Relaxed surfaces of Ga2V4O9 (P-3c1)

Miller indices refer to the conventional cell with roughly a = 5.0 Å, c = 13.8 Å. A slab's termination, or an adsorbate's site, needn't be the most stable one. Unless it was free, the lattice is the bulk crystal's, which may come from another functional.

A (01-12) slab with H added as an adsorbate (8 Ga, 1 H, 36 O and 16 V atoms, net moment 1 μB), relaxed in r2SCAN with the first 30 atoms held:
61
Lattice="5.0039 0 0 0 16.1409 0 0 0 20.5607" pbc="T T F"
O 4.239 1.143 6.131
O 4.174 6.509 6.078
O 3.266 9.213 6.132
O 3.332 14.579 6.078
O 3.348 3.799 6.17
O 4.157 11.87 6.17
V 2.657 0.216 6.486
V 4.848 8.287 6.486
Ga 4.924 2.902 6.597
V 2.66 5.568 6.574
Ga 2.581 10.973 6.597
V 4.845 13.638 6.574
O 0.999 4.421 7.039
O 1.502 12.491 7.039
O 1.535 1.756 7.084
O 1.534 7.138 7.122
O 0.967 9.826 7.084
O 0.967 15.208 7.122
Ga 0.027 0.55 7.91
V 2.499 3.232 7.883
V 0.016 6.012 7.884
Ga 2.475 8.621 7.91
V 0.003 11.302 7.883
V 2.486 14.083 7.884
O 4.203 7.869 8.34
O 3.302 15.939 8.34
O 4.279 2.43 8.393
O 3.305 5.139 8.387
O 3.226 10.5 8.393
O 4.2 13.21 8.387
O 1.659 3.362 9.472
O 0.805 0.652 9.655
O 0.816 5.989 9.701
O 1.698 8.722 9.669
O 0.727 11.44 9.666
O 1.704 14.088 9.718
Ga 4.986 13.312 10.146
V 0.062 2.586 10.204
Ga 2.531 5.142 10.168
V 4.988 7.838 10.176
V 2.508 10.629 10.184
V 2.535 15.969 10.183
O 4.045 4.031 10.908
O 3.469 6.696 10.928
O 4.036 14.796 10.933
O 3.527 1.401 10.983
O 4.008 9.435 11.016
O 3.473 12.111 10.979
V 0.128 0.225 11.456
V 0.156 5.565 11.536
V 2.354 8.269 11.472
Ga 0.082 10.956 11.46
V 2.347 13.662 11.567
O 0.892 2.003 11.786
O 1.712 4.595 11.851
O 1.657 10.054 11.879
O 0.776 12.726 11.918
O 0.834 7.337 11.971
O 1.677 15.449 11.96
Ga 2.582 2.833 12.084
H 3.179 2.748 13.503

A (01-12) slab (8 Ga, 36 O and 16 V atoms, net moment 2 μB), relaxed in r2SCAN with the first 30 atoms held:
60
Lattice="5.0039 0 0 0 16.1409 0 0 0 20.5607" pbc="T T F"
O 4.239 1.143 6.131
O 4.174 6.509 6.078
O 3.266 9.213 6.132
O 3.332 14.579 6.078
O 3.348 3.799 6.17
O 4.157 11.87 6.17
V 2.657 0.216 6.486
V 4.848 8.287 6.486
Ga 4.924 2.902 6.597
V 2.66 5.568 6.574
Ga 2.581 10.973 6.597
V 4.845 13.638 6.574
O 0.999 4.421 7.039
O 1.502 12.491 7.039
O 1.535 1.756 7.084
O 1.534 7.138 7.122
O 0.967 9.826 7.084
O 0.967 15.208 7.122
Ga 0.027 0.55 7.91
V 2.499 3.232 7.883
V 0.016 6.012 7.884
Ga 2.475 8.621 7.91
V 0.003 11.302 7.883
V 2.486 14.083 7.884
O 4.203 7.869 8.34
O 3.302 15.939 8.34
O 4.279 2.43 8.393
O 3.305 5.139 8.387
O 3.226 10.5 8.393
O 4.2 13.21 8.387
O 1.661 3.373 9.496
O 0.82 0.654 9.647
O 0.822 5.998 9.701
O 1.698 8.73 9.668
O 0.726 11.443 9.668
O 1.703 14.087 9.717
Ga 4.986 13.307 10.143
V 0.058 2.596 10.2
Ga 2.534 5.14 10.173
V 4.987 7.846 10.175
V 2.507 10.633 10.184
V 2.531 15.966 10.184
O 4.077 4.047 10.874
O 3.467 6.703 10.927
O 4.035 14.791 10.925
O 3.536 1.38 10.958
O 4.006 9.441 11.016
O 3.473 12.114 10.981
V 0.123 0.221 11.432
V 0.163 5.585 11.535
V 2.355 8.274 11.468
Ga 0.082 10.958 11.464
V 2.345 13.665 11.566
O 0.845 2 11.791
O 1.722 4.629 11.883
O 1.658 10.061 11.88
O 0.776 12.731 11.921
O 0.831 7.355 11.973
O 1.681 15.456 11.959
Ga 2.554 2.831 12.106

A (01-12) slab (8 Ga, 36 O and 16 V atoms), relaxed in HSE06+D4 with the first 30 atoms held:
60
Lattice="5.0039 0 0 0 16.1409 0 0 0 20.5607" pbc="T T F"
O 4.239 1.143 6.131
O 4.174 6.509 6.078
O 3.266 9.213 6.132
O 3.332 14.579 6.078
O 3.348 3.799 6.17
O 4.157 11.87 6.17
V 2.657 0.216 6.486
V 4.848 8.287 6.486
Ga 4.924 2.902 6.597
V 2.66 5.568 6.574
Ga 2.581 10.973 6.597
V 4.845 13.638 6.574
O 0.999 4.421 7.039
O 1.502 12.491 7.039
O 1.535 1.756 7.084
O 1.534 7.138 7.122
O 0.967 9.826 7.084
O 0.967 15.208 7.122
Ga 0.027 0.55 7.91
V 2.499 3.232 7.883
V 0.016 6.012 7.884
Ga 2.475 8.621 7.91
V 0.003 11.302 7.883
V 2.486 14.083 7.884
O 4.203 7.869 8.34
O 3.302 15.939 8.34
O 4.279 2.43 8.393
O 3.305 5.139 8.387
O 3.226 10.5 8.393
O 4.2 13.21 8.387
O 1.76 3.381 9.649
O 0.742 11.451 9.648
O 0.796 0.664 9.679
O 0.788 6.025 9.692
O 1.706 8.734 9.679
O 1.713 14.095 9.692
Ga 2.525 5.282 10.124
V 4.982 7.894 10.146
Ga 4.98 13.352 10.124
V 2.524 15.964 10.146
V 4.999 2.567 10.16
V 2.506 10.638 10.16
O 3.476 6.751 10.922
O 4.029 14.821 10.922
O 3.493 1.393 10.982
O 4.023 4.056 10.964
O 4.012 9.463 10.982
O 3.482 12.126 10.964
Ga 2.41 2.906 11.415
Ga 0.092 10.976 11.415
V 0.139 0.238 11.521
V 0.148 5.571 11.542
V 2.363 8.308 11.521
V 2.354 13.641 11.543
O 0.838 2.01 11.878
O 1.724 4.673 11.878
O 0.796 7.368 11.91
O 1.663 10.081 11.878
O 0.778 12.743 11.878
O 1.706 15.438 11.91

A (01-12) slab with H added as an adsorbate (8 Ga, 1 H, 36 O and 16 V atoms, net moment 1 μB), relaxed in HSE06+D4 with the first 30 atoms held:
61
Lattice="5.0039 0 0 0 16.1409 0 0 0 20.5607" pbc="T T F"
O 4.239 1.143 6.131
O 4.174 6.509 6.078
O 3.266 9.213 6.132
O 3.332 14.579 6.078
O 3.348 3.799 6.17
O 4.157 11.87 6.17
V 2.657 0.216 6.486
V 4.848 8.287 6.486
Ga 4.924 2.902 6.597
V 2.66 5.568 6.574
Ga 2.581 10.973 6.597
V 4.845 13.638 6.574
O 0.999 4.421 7.039
O 1.502 12.491 7.039
O 1.535 1.756 7.084
O 1.534 7.138 7.122
O 0.967 9.826 7.084
O 0.967 15.208 7.122
Ga 0.027 0.55 7.91
V 2.499 3.232 7.883
V 0.016 6.012 7.884
Ga 2.475 8.621 7.91
V 0.003 11.302 7.883
V 2.486 14.083 7.884
O 4.203 7.869 8.34
O 3.302 15.939 8.34
O 4.279 2.43 8.393
O 3.305 5.139 8.387
O 3.226 10.5 8.393
O 4.2 13.21 8.387
O 1.598 3.433 9.538
O 0.785 0.69 9.648
O 0.742 11.463 9.649
O 0.797 6.051 9.68
O 1.708 8.744 9.676
O 1.709 14.128 9.688
Ga 2.509 5.206 10.126
V 4.977 7.898 10.142
Ga 4.987 13.349 10.117
V 2.535 16.02 10.137
V 0.064 2.61 10.155
V 2.509 10.64 10.165
O 3.508 1.438 10.907
O 4.054 4.038 10.864
O 3.474 6.728 10.913
O 4.028 14.83 10.914
O 4.014 9.466 10.981
O 3.48 12.14 10.966
Ga 0.095 10.978 11.416
V 0.096 0.236 11.46
V 0.15 5.582 11.509
V 2.37 8.291 11.508
V 2.355 13.666 11.532
O 0.838 2.052 11.706
O 1.719 4.658 11.827
O 0.797 7.365 11.904
O 1.664 10.08 11.87
O 0.784 12.761 11.867
O 1.693 15.486 11.874
Ga 2.571 2.893 11.977
H 3.129 2.728 13.414
